Relaxed structures from a DFT study of the aqueous equilibrium [Fe(H2O)6]³⁺ + H2PO2⁻ ⇌ [Fe(H2PO2)(H2O)5]²⁺ + H2O; ligand, in any protonation state: hypophosphite

They can include metastable forms and fragments. Learned potentials proposed many of the starting structures.

A dissolved species (1 Fe, 12 H, 7 O and 1 P atoms, charge +2, sextet), relaxed in B3LYP-D4 in a continuum of water:
21
pbc="F F F"
Fe -0.303 -0.016 0.283
O 0.203 -1.125 -1.151
P 1.333 -1.157 -2.229
O 2.224 0.054 -2.207
H 0.674 -1.318 -3.458
H 2.041 -2.348 -2.005
O -1.685 1.131 -0.776
O 1.089 1.412 -0.239
O -0.82 1.111 1.962
O -1.86 -1.285 0.78
O 0.993 -0.999 1.575
H -2.282 -1.783 0.058
H 1.35 -0.531 2.35
H -0.163 1.273 2.662
H 1.675 1.064 -0.975
H -1.444 2.062 -0.928
H -2.603 1.13 -0.452
H 1.665 1.739 0.473
H -1.254 1.965 1.79
H 1.746 -1.442 1.147
H -2.576 -0.937 1.341

A dissolved species (1 Fe, 14 H, 8 O and 1 P atoms, charge +2, sextet), relaxed in B3LYP-D4 in a continuum of water:
24
pbc="F F F"
Fe -0.162 -0.068 0.413
O 1.5 -0.755 -0.174
P 2.327 -0.718 -1.496
O 1.632 0.024 -2.607
H 3.565 -0.149 -1.162
H 2.588 -2.058 -1.824
O 0.267 1.772 -0.818
O -1.999 0.811 0.803
O -0.971 -0.528 -1.636
O 0.59 1.476 1.716
O -1.282 -1.905 0.504
O 0.183 -0.959 2.363
H 0.761 1.513 -1.627
H -0.552 2.19 -1.134
H -2.77 0.491 0.304
H -2.045 1.783 0.799
H -0.248 -0.414 -2.291
H -1.664 0.103 -1.898
H 0.655 2.31 1.22
H 0.072 1.664 2.517
H -1.942 -1.984 1.214
H -1.755 -2.033 -0.336
H 0.262 -1.928 2.344
H 0.988 -0.638 2.804

A dissolved species (1 Fe, 12 H, 7 O and 1 P atoms, charge +2, sextet), relaxed in B3LYP-D4 in a continuum of water:
21
pbc="F F F"
Fe 0.173 0.3 0.246
O 0.512 -1.543 0.053
P -0.175 -2.759 -0.648
O -1.535 -2.444 -1.208
H -0.213 -3.775 0.319
H 0.724 -3.19 -1.636
O -0.666 0.192 2.145
O -1.729 0.096 -0.511
O 1.013 0.69 -1.618
O -0.13 2.365 0.342
O 1.983 0.611 1.201
H -1.608 0.424 2.225
H -0.202 0.654 2.865
H -2 0.736 -1.191
H -1.853 -0.827 -0.885
H 0.981 -0.051 -2.248
H 0.738 1.483 -2.112
H -0.278 2.866 -0.48
H -0.803 2.671 0.975
H 2.705 -0.007 0.992
H 2.361 1.508 1.174

A dissolved species (1 Fe, 12 H, 7 O and 1 P atoms, charge +2, sextet), relaxed in B3LYP-D4 in a continuum of water:
21
pbc="F F F"
Fe -0.361 0.018 0.196
O 0.143 -1.033 -1.283
P 1.344 -1.111 -2.279
O 2.304 0.04 -2.157
H 0.768 -1.199 -3.556
H 1.96 -2.349 -2.042
O -1.741 1.187 -0.833
O 1.096 1.397 -0.24
O -0.858 1.158 1.882
O -1.929 -1.227 0.695
O 0.898 -1.051 1.474
H -1.837 -2.17 0.473
H 0.81 -0.92 2.434
H -0.182 1.267 2.573
H 1.719 1.043 -0.942
H -1.471 2.104 -1.016
H -2.64 1.23 -0.463
H 1.629 1.741 0.497
H -1.222 2.044 1.71
H 1.849 -0.988 1.276
H -2.279 -1.181 1.601

A dissolved species (1 Fe, 12 H, 7 O and 1 P atoms, charge +2, sextet), relaxed in B3LYP-D4 in a continuum of water:
21
pbc="F F F"
Fe -0.02 -0.07 0.418
O -0.641 1.35 -0.651
P -0.833 1.632 -2.177
O -0.557 0.44 -3.051
H -2.149 2.101 -2.309
H 0.004 2.719 -2.472
O -1.938 -0.706 0.865
O 1.951 0.557 0.243
O -0.061 0.971 2.211
O 0.11 -1.33 -1.212
O 0.661 -1.717 1.507
H -2.057 -1.645 1.091
H -2.633 -0.479 0.222
H 2.651 -0.102 0.396
H 2.181 1.029 -0.576
H -0.624 0.623 2.925
H 0.794 1.203 2.615
H -0.089 -0.814 -2.05
H 0.958 -1.788 -1.345
H 1.175 -1.54 2.314
H 1.118 -2.434 1.035

A dissolved species (1 Fe, 12 H, 7 O and 1 P atoms, charge +2, sextet), relaxed in B3LYP-D4 in a continuum of water:
21
pbc="F F F"
Fe -0.153 -0.078 0.312
O 1.571 0.37 -0.558
P 1.893 1.068 -1.876
O 0.632 1.726 -2.521
H 2.842 2.076 -1.679
H 2.427 0.157 -2.795
O -1.13 0.958 -0.911
O 0.981 -1.249 1.664
O 0.025 1.436 1.74
O -1.82 -0.738 1.427
O -0.381 -1.851 -0.791
H -0.677 2.109 1.745
H 1.789 -1.664 1.317
H -0.419 -2.682 -0.287
H -2.334 -0.043 1.873
H -2.086 0.843 -1.036
H 0.156 1.164 2.665
H -2.463 -1.286 0.946
H -1.132 -1.869 -1.41
H 0.508 -1.939 2.16
H -0.232 1.493 -1.985

A dissolved species (1 Fe, 12 H, 7 O and 1 P atoms, charge +2, sextet), relaxed in B3LYP-D4 in a continuum of water:
21
pbc="F F F"
Fe -0.314 0.145 0.145
O 0.201 -0.706 -1.454
P 1.391 -1.597 -1.937
O 2.318 -2.019 -0.83
H 2.047 -0.852 -2.93
H 0.801 -2.69 -2.59
O -1.923 1.185 -0.659
O 0.817 1.829 -0.293
O -0.782 1.034 1.981
O -1.644 -1.354 0.646
O 1.198 -0.771 1.204
H -2.085 -1.825 -0.083
H 1.779 -0.19 1.724
H -0.085 1.111 2.656
H 1.6 1.69 -0.853
H -1.831 2.15 -0.748
H -2.8 1.022 -0.269
H 1.099 2.388 0.453
H -1.241 1.892 1.957
H 1.78 -1.294 0.573
H -2.328 -1.149 1.308

A dissolved species with 12 outer waters (1 Fe, 36 H, 19 O and 1 P atoms, charge +2, sextet), relaxed in B3LYP-D4 in a continuum of water:
57
pbc="F F F"
Fe 0.046 -0.732 -0.504
O 0.7 -1.646 -2.092
P 1.305 -1.191 -3.437
O 2.198 0.031 -3.347
H 0.245 -0.952 -4.325
H 2.007 -2.292 -3.948
O -1.4 0.255 -1.537
O 1.355 0.786 -0.838
O -0.593 0.335 1.186
O -1.209 -2.287 -0.057
O 1.466 -1.7 0.691
H -0.699 -3.141 -0.134
H 1.22 -1.675 1.648
H -0.213 -0.013 2.029
H 1.91 0.694 -1.641
H -1.249 1.237 -1.639
H -2.361 0.114 -1.271
H 1.856 1.253 -0.105
H -0.452 1.326 1.145
H 2.408 -1.346 0.611
H -1.609 -2.305 0.86
O 3.936 -0.832 0.504
H 4.001 0.024 0.955
H 4.192 -0.644 -0.437
O 1.111 2.578 -3.7
H 1.52 1.685 -3.62
H 1.851 3.2 -3.636
O -0.235 2.948 0.874
H -0.809 3.574 1.341
H -0.439 3.043 -0.09
O -3.327 0.034 1.835
H -3.712 0.711 2.442
H -2.405 0.311 1.648
O -0.808 2.845 -1.806
H -1.493 3.422 -2.176
H -0.081 2.809 -2.486
O 0.279 -1.344 3.103
H 0.564 -1.296 4.028
H -0.585 -1.818 3.088
O -3.911 -0.067 -0.813
H -4.247 -0.947 -1.041
H -3.842 -0.057 0.175
O -4.503 1.852 3.523
H -4.59 2.741 3.142
H -4.02 1.99 4.353
O 0.568 -4.289 -0.141
H 1.179 -3.608 0.206
H 0.5 -4.951 0.564
O -2.188 -2.328 2.435
H -2.737 -3.08 2.704
H -2.784 -1.538 2.388
O 2.402 2.19 1.112
H 1.53 2.632 1.221
H 2.537 1.688 1.93
O 4.622 -0.399 -2.094
H 3.8 -0.201 -2.601
H 5.192 0.374 -2.223

A dissolved species with 12 outer waters (1 Fe, 36 H, 19 O and 1 P atoms, charge +2, sextet), relaxed in B3LYP-D4 in a continuum of water:
57
pbc="F F F"
Fe 0.78 -0.263 -0.021
O 2.467 -0.099 -1.005
P 2.716 -0.284 -2.532
O 1.647 0.308 -3.41
H 3.978 0.283 -2.77
H 2.871 -1.662 -2.757
O -0.105 0.93 -1.473
O 1.676 -1.526 1.357
O 1.065 1.298 1.213
O -1.083 -0.558 0.881
O 0.299 -1.899 -1.213
H 0.465 2.097 1.177
H 2.537 -1.192 1.752
H 0.772 -2.736 -0.948
H -1.624 0.277 1.007
H -1.102 0.832 -1.608
H 1.242 1.096 2.186
H -1.658 -1.159 0.334
H -0.675 -2.085 -1.265
H 1.076 -1.687 2.135
H 0.356 0.746 -2.336
O 3.814 -0.498 2.522
H 4.174 0.133 1.843
H 4.551 -1.06 2.802
O -2.711 0.739 -1.63
H -2.893 1.15 -0.756
H -3.168 1.288 -2.313
O 0.137 3.752 -1.498
H -0.533 4.091 -2.111
H 0.083 2.774 -1.577
O -4.371 -3.757 -1.002
H -4.144 -4.575 -1.472
H -4.609 -4.048 -0.107
O 1.58 0.68 3.718
H 0.969 -0.079 3.819
H 2.451 0.267 3.528
O 1.844 -3.84 -0.237
H 1.952 -3.217 0.513
H 1.425 -4.627 0.143
O -2.578 1.631 0.997
H -3.246 1.728 1.692
H -1.95 2.388 1.098
O 4.469 1.145 0.492
H 4.232 2.067 0.675
H 3.744 0.804 -0.077
O -3.948 2.174 -3.605
H -3.369 2.838 -4.011
H -4.724 2.677 -3.308
O -0.547 3.416 1.069
H -0.392 4.157 1.674
H -0.34 3.738 0.152
O -2.356 -1.91 -1.027
H -3.088 -2.574 -1.02
H -2.698 -1.072 -1.412
O -0.147 -1.534 3.323
H -0.532 -2.301 3.774
H -0.784 -1.264 2.628
